Relaxed crystal structures

Mg30CoTiO32 (P4/mmm), relaxed in r2SCAN+U:
{"group": "P4/mmm", "cell": {"a": 8.435, "c": 8.42}, "sites": [["Mg", "1a", 0, 0, 0], ["Mg", "1b", 0, 0, 0.5], ["Mg", "2e", 0, 0.5, 0.5], ["Mg", "2f", 0, 0.5, 0], ["Mg", "4j", 0.2519, 0.2519, 0], ["Mg", "4k", 0.2485, 0.2485, 0.5], ["Mg", "8s", 0.2499, 0, 0.2489], ["Mg", "8t", 0.2483, 0.5, 0.2448], ["Co", "1c", 0.5, 0.5, 0], ["Ti", "1d", 0.5, 0.5, 0.5], ["O", "2g", 0, 0, 0.2509], ["O", "2h", 0.5, 0.5, 0.2666], ["O", "4i", 0, 0.5, 0.2522], ["O", "4l", 0.2487, 0, 0], ["O", "4m", 0.2499, 0, 0.5], ["O", "4n", 0.239, 0.5, 0], ["O", "4o", 0.2491, 0.5, 0.5], ["O", "8r", 0.2508, 0.2508, 0.2504]]}

Mg3CoO4 (R-3m), relaxed in r2SCAN+U:
{"group": "R-3m", "cell": {"a": 2.986, "c": 29.19}, "sites": [["Co", "3a", 0, 0, 0], ["Mg", "3b", 0, 0, 0.5], ["Mg", "6c", 0, 0, 0.2498], ["O", "6c", 0, 0, 0.1252], ["O", "6c", 0, 0, 0.3764]]}

Mg15CoO16 (R-3m), relaxed in r2SCAN+U:
{"group": "R-3m", "cell": {"a": 2.976, "c": 116.588}, "sites": [["Co", "3a", 0, 0, 0], ["Mg", "3b", 0, 0, 0.5], ["Mg", "6c", 0, 0, 0.0626], ["Mg", "6c", 0, 0, 0.125], ["Mg", "6c", 0, 0, 0.1875], ["Mg", "6c", 0, 0, 0.2499], ["Mg", "6c", 0, 0, 0.3124], ["Mg", "6c", 0, 0, 0.3751], ["Mg", "6c", 0, 0, 0.4376], ["O", "6c", 0, 0, 0.0314], ["O", "6c", 0, 0, 0.0938], ["O", "6c", 0, 0, 0.1563], ["O", "6c", 0, 0, 0.2187], ["O", "6c", 0, 0, 0.2811], ["O", "6c", 0, 0, 0.3441], ["O", "6c", 0, 0, 0.4063], ["O", "6c", 0, 0, 0.4688]]}

Mg31CoO32 (R-3m), relaxed in r2SCAN+U:
{"group": "R-3m", "cell": {"a": 2.974, "c": 233.104}, "sites": [["Co", "3a", 0, 0, 0], ["Mg", "3b", 0, 0, 0.5], ["Mg", "6c", 0, 0, 0.0313], ["Mg", "6c", 0, 0, 0.0626], ["Mg", "6c", 0, 0, 0.0938], ["Mg", "6c", 0, 0, 0.125], ["Mg", "6c", 0, 0, 0.1563], ["Mg", "6c", 0, 0, 0.1875], ["Mg", "6c", 0, 0, 0.2187], ["Mg", "6c", 0, 0, 0.25], ["Mg", "6c", 0, 0, 0.2812], ["Mg", "6c", 0, 0, 0.3124], ["Mg", "6c", 0, 0, 0.3438], ["Mg", "6c", 0, 0, 0.3751], ["Mg", "6c", 0, 0, 0.4063], ["Mg", "6c", 0, 0, 0.4375], ["Mg", "6c", 0, 0, 0.4688], ["O", "6c", 0, 0, 0.0157], ["O", "6c", 0, 0, 0.0469], ["O", "6c", 0, 0, 0.0782], ["O", "6c", 0, 0, 0.1094], ["O", "6c", 0, 0, 0.1406], ["O", "6c", 0, 0, 0.1719], ["O", "6c", 0, 0, 0.2031], ["O", "6c", 0, 0, 0.2343], ["O", "6c", 0, 0, 0.2656], ["O", "6c", 0, 0, 0.2968], ["O", "6c", 0, 0, 0.3279], ["O", "6c", 0, 0, 0.3594], ["O", "6c", 0, 0, 0.3907], ["O", "6c", 0, 0, 0.4219], ["O", "6c", 0, 0, 0.4532], ["O", "6c", 0, 0, 0.4844]]}

Mg20CoO21 (P-3m1), relaxed in r2SCAN+U:
{"group": "P-3m1", "cell": {"a": 2.975, "c": 51.001}, "sites": [["Co", "1a", 0, 0, 0], ["Mg", "2d", "1/3", "2/3", 0.0479], ["Mg", "2d", "2/3", "1/3", 0.0955], ["Mg", "2c", 0, 0, 0.1431], ["Mg", "2d", "1/3", "2/3", 0.1907], ["Mg", "2d", "2/3", "1/3", 0.2383], ["Mg", "2c", 0, 0, 0.2859], ["Mg", "2d", "1/3", "2/3", 0.3335], ["Mg", "2d", "2/3", "1/3", 0.381], ["Mg", "2c", 0, 0, 0.4286], ["Mg", "2d", "1/3", "2/3", 0.4762], ["O", "2d", "2/3", "1/3", 0.0247], ["O", "2c", 0, 0, 0.0718], ["O", "2d", "1/3", "2/3", 0.1193], ["O", "2d", "2/3", "1/3", 0.1669], ["O", "2c", 0, 0, 0.2145], ["O", "2d", "1/3", "2/3", 0.2621], ["O", "2d", "2/3", "1/3", 0.3097], ["O", "2c", 0, 0, 0.3573], ["O", "2d", "1/3", "2/3", 0.4048], ["O", "2d", "2/3", "1/3", 0.4524], ["O", "1b", 0, 0, 0.5]]}

Mg19CoO20 (P4/mmm), relaxed in r2SCAN+U:
{"group": "P4/mmm", "cell": {"a": 2.975, "c": 42.08}, "sites": [["Co", "1a", 0, 0, 0], ["Mg", "2h", 0.5, 0.5, 0.0501], ["Mg", "2g", 0, 0, 0.1005], ["Mg", "2h", 0.5, 0.5, 0.1504], ["Mg", "2g", 0, 0, 0.2004], ["Mg", "2h", 0.5, 0.5, 0.2503], ["Mg", "2g", 0, 0, 0.3003], ["Mg", "2h", 0.5, 0.5, 0.3502], ["Mg", "2g", 0, 0, 0.4001], ["Mg", "2h", 0.5, 0.5, 0.4501], ["Mg", "1b", 0, 0, 0.5], ["O", "1c", 0.5, 0.5, 0], ["O", "2g", 0, 0, 0.0508], ["O", "2h", 0.5, 0.5, 0.1005], ["O", "2g", 0, 0, 0.1504], ["O", "2h", 0.5, 0.5, 0.2004], ["O", "2g", 0, 0, 0.2503], ["O", "2h", 0.5, 0.5, 0.3003], ["O", "2g", 0, 0, 0.3502], ["O", "2h", 0.5, 0.5, 0.4001], ["O", "2g", 0, 0, 0.4501], ["O", "1d", 0.5, 0.5, 0.5]]}

Mg15CoO16 (P4/mmm), relaxed in r2SCAN+U:
{"group": "P4/mmm", "cell": {"a": 4.208, "c": 16.834}, "sites": [["Co", "1a", 0, 0, 0], ["Mg", "1c", 0.5, 0.5, 0], ["Mg", "4i", 0, 0.5, 0.125], ["Mg", "2g", 0, 0, 0.2507], ["Mg", "2h", 0.5, 0.5, 0.2501], ["Mg", "4i", 0, 0.5, 0.3752], ["Mg", "1b", 0, 0, 0.5], ["Mg", "1d", 0.5, 0.5, 0.5], ["O", "2f", 0, 0.5, 0], ["O", "2g", 0, 0, 0.1269], ["O", "2h", 0.5, 0.5, 0.1247], ["O", "4i", 0, 0.5, 0.2503], ["O", "2g", 0, 0, 0.3752], ["O", "2h", 0.5, 0.5, 0.3751], ["O", "2e", 0, 0.5, 0.5]]}

Mg15CoO16 (P4/mmm), relaxed in r2SCAN+U:
{"group": "P4/mmm", "cell": {"a": 8.417, "c": 4.208}, "sites": [["Co", "1a", 0, 0, 0], ["Mg", "2f", 0, 0.5, 0], ["Mg", "1c", 0.5, 0.5, 0], ["Mg", "4j", 0.2498, 0.2498, 0], ["Mg", "4m", 0.2499, 0, 0.5], ["Mg", "4o", 0.2499, 0.5, 0.5], ["O", "4l", 0.253, 0, 0], ["O", "4n", 0.2502, 0.5, 0], ["O", "1b", 0, 0, 0.5], ["O", "2e", 0, 0.5, 0.5], ["O", "1d", 0.5, 0.5, 0.5], ["O", "4k", 0.2496, 0.2496, 0.5]]}
